Relaxed structures: F-43m InP(111)B on P-6m2 InSe(0001)

4 cells of InP(111)B on 4 of InSe(0001), with [1-10] along [11-20]; the film is strained by −3.3% and −3.3% in the plane and +2.2% along its normal. The learned potential PET-MAD placed the film on the substrate, for up to three pairs of terminations. DFT then relaxed up to 6 Å on each side of the interface, with the rest of the substrate held and the rest of the film rigid, and the same atoms of each slab alone.

The interface (60 In, 28 P and 32 Se atoms), relaxed in r2SCAN+rVV10:
120
Lattice="8.0519 0 0 -4.026 6.9732 0 0 0 69.12" pbc="T T F"
Se 0.005 0.007 6.897
Se 4.031 0.007 6.897
Se -2.008 3.493 6.897
Se 2.018 3.493 6.897
In 0.005 2.331 8.168
In 4.031 2.331 8.168
In -2.008 5.817 8.168
In 2.018 5.817 8.168
In 0 2.324 10.958
In 4.026 2.324 10.958
In -2.013 5.811 10.958
In 2.013 5.811 10.958
Se 0 0 12.226
Se 4.026 0 12.226
Se -2.013 3.487 12.226
Se 2.013 3.487 12.226
Se 2.013 1.162 15.347
Se 6.039 1.162 15.347
Se 0 4.649 15.347
Se 4.026 4.649 15.347
In 0 0 16.615
In 4.026 0 16.615
In -2.013 3.487 16.615
In 2.013 3.487 16.615
In 0 0 19.403
In 4.026 0 19.403
In -2.013 3.487 19.403
In 2.013 3.487 19.403
Se 2.013 1.162 20.671
Se 6.039 1.162 20.671
Se 0 4.649 20.671
Se 4.026 4.649 20.671
Se 0 0 23.793
Se 4.026 0 23.793
Se -2.013 3.487 23.793
Se 2.013 3.487 23.793
In 0 2.324 25.06
In 4.026 2.324 25.06
In -2.013 5.811 25.06
In 2.013 5.811 25.06
In 0 2.324 27.849
In 4.026 2.324 27.849
In -2.013 5.811 27.849
In 2.013 5.811 27.849
Se 0 0 29.116
Se 4.026 0 29.116
Se -2.013 3.487 29.116
Se 2.013 3.487 29.116
Se 2.013 1.162 32.238
Se 6.039 1.162 32.238
Se 0 4.649 32.238
Se 4.026 4.649 32.238
In 2.011 3.503 33.49
In 6.037 3.488 33.542
In 0.012 6.966 33.49
In 4.01 6.966 33.49
In 2.009 3.669 36.269
In 0.161 6.879 36.269
In 3.865 6.884 36.269
In 6.035 3.488 36.367
Se 2.016 1.16 37.175
Se 6.039 1.166 37.666
Se -0.004 4.646 37.666
Se 4.026 4.648 37.664
In 2.002 1.17 39.867
P -1.989 3.474 40.901
P 0.114 0.045 41.144
P 3.922 0.062 41.124
P 2.032 3.368 41.145
In 2.008 5.815 41.789
In -0.12 2.395 42.167
In 4.181 2.4 42.158
In -2 5.641 42.158
P 2.036 5.8 44.456
P 0.02 2.315 44.674
P 4.056 2.315 44.668
P -1.988 5.793 44.668
In 2.037 1.15 45.545
In 6.063 1.15 45.545
In 0.024 4.637 45.545
In 4.05 4.637 45.545
P 2.037 1.15 48.085
P 6.063 1.15 48.085
P 0.024 4.637 48.085
P 4.05 4.637 48.085
In -1.989 3.475 49.017
In 2.037 3.475 49.017
In -4.002 6.961 49.017
In 0.024 6.961 49.017
P -1.989 3.475 51.557
P 2.037 3.475 51.557
P -4.002 6.961 51.557
P 0.024 6.961 51.557
In 0.024 2.313 52.489
In 4.05 2.313 52.489
In -1.989 5.799 52.489
In 2.037 5.799 52.489
P 0.024 2.312 55.029
P 4.05 2.312 55.029
P -1.989 5.799 55.029
P 2.037 5.799 55.029
In 2.037 1.15 55.961
In 6.063 1.15 55.961
In 0.024 4.637 55.961
In 4.05 4.637 55.961
P 2.06 1.156 58.482
P 6.061 1.157 58.483
P 0.032 4.636 58.521
P 4.058 4.621 58.483
In -3.991 6.96 59.355
In 4.061 0.008 59.463
In -2 3.464 59.466
In 2.063 3.463 59.464
P -3.986 6.957 61.947
P 4.068 0.349 62.042
P 2.365 3.289 62.044
P 5.766 3.297 62.048
In 0.037 2.489 62.185
In -1.814 5.71 62.186
In 1.894 5.704 62.186

The strained slab of F-43m InP(111)B alone (28 In and 28 P atoms), relaxed in r2SCAN+rVV10:
56
Lattice="8.0519 0 0 -4.026 6.9732 0 0 0 35.84" pbc="T T F"
In 1.998 1.172 6.777
P -1.999 3.48 7.822
P 0.106 0.051 8.106
P 3.92 0.062 8.085
P 2.024 3.373 8.106
In 2.006 5.817 8.706
In -0.144 2.41 9.088
In 4.19 2.411 9.08
In -2.005 5.629 9.08
P 2.025 5.807 11.385
P 0.013 2.319 11.601
P 4.042 2.319 11.594
P -1.999 5.804 11.594
In 2.027 1.157 12.474
In 6.053 1.157 12.474
In 0.014 4.643 12.474
In 4.04 4.643 12.474
P 2.027 1.157 15.014
P 6.053 1.157 15.014
P 0.014 4.643 15.014
P 4.04 4.643 15.014
In -1.999 3.481 15.946
In 2.027 3.481 15.946
In -4.012 6.968 15.946
In 0.014 6.968 15.946
P -1.999 3.481 18.486
P 2.027 3.481 18.486
P -4.012 6.968 18.486
P 0.014 6.968 18.486
In 0.014 2.319 19.418
In 4.04 2.319 19.418
In -1.999 5.806 19.418
In 2.027 5.806 19.418
P 0.014 2.319 21.958
P 4.04 2.319 21.958
P -1.999 5.805 21.958
P 2.027 5.805 21.958
In 2.027 1.157 22.89
In 6.053 1.157 22.89
In 0.014 4.643 22.89
In 4.04 4.643 22.89
P 2.049 1.162 25.411
P 6.051 1.163 25.412
P 4.048 4.628 25.412
P 0.021 4.642 25.451
In -4.002 6.967 26.284
In 4.05 0.015 26.392
In 2.052 3.469 26.393
In 6.042 3.47 26.395
P -3.997 6.963 28.876
P 4.057 0.356 28.971
P 2.354 3.295 28.973
P 5.756 3.303 28.977
In 0.027 2.495 29.115
In -1.824 5.717 29.116
In 1.883 5.711 29.115

The interface (60 In, 28 P and 32 Se atoms), relaxed in r2SCAN+rVV10:
120
Lattice="8.0519 0 0 -4.026 6.9732 0 0 0 71.68" pbc="T T F"
Se 0.005 0.007 7.147
Se 4.031 0.007 7.147
Se -2.008 3.493 7.147
Se 2.018 3.493 7.147
In 0.005 2.331 8.419
In 4.031 2.331 8.419
In -2.008 5.817 8.419
In 2.018 5.817 8.419
In 0 2.324 11.208
In 4.026 2.324 11.208
In -2.013 5.811 11.208
In 2.013 5.811 11.208
Se 0 0 12.476
Se 4.026 0 12.476
Se -2.013 3.487 12.476
Se 2.013 3.487 12.476
Se 2.013 1.162 15.598
Se 6.039 1.162 15.598
Se 0 4.649 15.598
Se 4.026 4.649 15.598
In 0 0 16.866
In 4.026 0 16.866
In -2.013 3.487 16.866
In 2.013 3.487 16.866
In 0 0 19.653
In 4.026 0 19.653
In -2.013 3.487 19.653
In 2.013 3.487 19.653
Se 2.013 1.162 20.921
Se 6.039 1.162 20.921
Se 0 4.649 20.921
Se 4.026 4.649 20.921
Se 0 0 24.043
Se 4.026 0 24.043
Se -2.013 3.487 24.043
Se 2.013 3.487 24.043
In 0 2.324 25.311
In 4.026 2.324 25.311
In -2.013 5.811 25.311
In 2.013 5.811 25.311
In 0 2.324 28.099
In 4.026 2.324 28.099
In -2.013 5.811 28.099
In 2.013 5.811 28.099
Se 0 0 29.366
Se 4.026 0 29.366
Se -2.013 3.487 29.366
Se 2.013 3.487 29.366
Se 2.013 1.162 32.488
Se 6.039 1.162 32.488
Se 0 4.649 32.488
Se 4.026 4.649 32.488
In 8.05 0.001 33.736
In 4.024 0.001 33.759
In 2.011 3.487 33.759
In 6.037 3.487 33.76
In 4.023 6.968 36.508
In -2.009 3.485 36.55
In 2.002 3.485 36.55
In -0.003 6.96 36.55
Se 1.999 1.148 37.796
Se 6.05 1.149 37.796
Se -0.002 4.643 37.811
Se 4.025 4.657 37.795
P 4.041 0.064 40.711
P 2.109 3.423 40.708
P 5.983 3.437 40.709
In 4.049 2.305 41.873
In 0.017 2.713 41.852
In -1.642 5.592 41.864
In 1.683 5.59 41.853
P 0.025 2.27 44.366
P 4.053 2.304 44.409
P -2.024 5.813 44.373
P 2.07 5.809 44.366
In 2.052 1.156 45.316
In 6.05 1.151 45.316
In 0.022 4.632 45.289
In 4.048 4.61 45.316
P 2.047 1.138 47.85
P 6.073 1.138 47.85
P 0.034 4.624 47.85
P 4.06 4.624 47.85
In -1.979 3.462 48.783
In 2.047 3.462 48.783
In -3.992 6.949 48.783
In 0.034 6.949 48.783
P -1.979 3.462 51.322
P 2.047 3.462 51.322
P -3.992 6.949 51.322
P 0.034 6.949 51.322
In 0.034 2.3 52.255
In 4.06 2.3 52.255
In -1.979 5.786 52.255
In 2.047 5.786 52.255
P 0.034 2.3 54.794
P 4.06 2.3 54.794
P -1.979 5.786 54.794
P 2.047 5.786 54.794
In 2.047 1.138 55.727
In 6.073 1.138 55.727
In 0.034 4.624 55.727
In 4.06 4.624 55.727
P 2.047 1.138 58.266
P 6.073 1.138 58.266
P 0.034 4.624 58.266
P 4.06 4.624 58.266
In -1.977 3.463 59.123
In 2.045 3.463 59.123
In 0.034 6.947 59.126
In -3.993 6.952 59.427
P -1.909 3.501 61.628
P 1.991 3.493 61.628
P 0.039 6.894 61.633
In 4.068 2.313 61.988
P -3.99 6.952 62.268
In 0.038 2.515 62.933
In -1.789 5.687 62.92
In 1.864 5.68 62.916
P 0.036 4.63 64.543

The strained slab of F-43m InP(111)B alone (28 In and 28 P atoms), relaxed in r2SCAN+rVV10:
56
Lattice="8.0519 0 0 -4.026 6.9732 0 0 0 38.4" pbc="T T F"
P 4.041 0.062 7.287
P 2.116 3.417 7.282
P 5.986 3.43 7.284
In 0.023 2.726 8.434
In -1.628 5.58 8.446
In 1.669 5.576 8.434
In 4.053 2.301 8.461
P 0.03 2.264 10.947
P 2.075 5.806 10.946
P 4.056 2.3 10.997
P -2.019 5.808 10.956
In 6.053 1.148 11.901
In 2.056 1.151 11.902
In 0.028 4.627 11.874
In 4.052 4.607 11.902
P 2.051 1.135 14.436
P 6.077 1.135 14.436
P 0.038 4.621 14.436
P 4.064 4.621 14.436
In -1.975 3.459 15.369
In 2.051 3.459 15.369
In -3.988 6.946 15.369
In 0.038 6.946 15.369
P -1.975 3.459 17.908
P 2.051 3.459 17.908
P -3.988 6.946 17.908
P 0.038 6.946 17.908
In 0.038 2.297 18.841
In 4.064 2.297 18.841
In -1.975 5.783 18.841
In 2.051 5.783 18.841
P 0.038 2.297 21.38
P 4.064 2.297 21.38
P -1.975 5.783 21.38
P 2.051 5.783 21.38
In 2.051 1.135 22.313
In 6.077 1.135 22.313
In 0.038 4.621 22.313
In 4.064 4.621 22.313
P 2.051 1.135 24.852
P 6.077 1.135 24.852
P 0.038 4.621 24.852
P 4.064 4.621 24.852
In -1.972 3.46 25.709
In 2.049 3.459 25.709
In 0.039 6.944 25.712
In -3.988 6.949 26.013
P -1.905 3.498 28.214
P 1.995 3.49 28.214
P 0.044 6.891 28.219
In 4.073 2.31 28.574
P -3.985 6.949 28.854
In 0.043 2.512 29.519
In -1.784 5.684 29.506
In 1.868 5.677 29.502
P 0.041 4.626 31.128
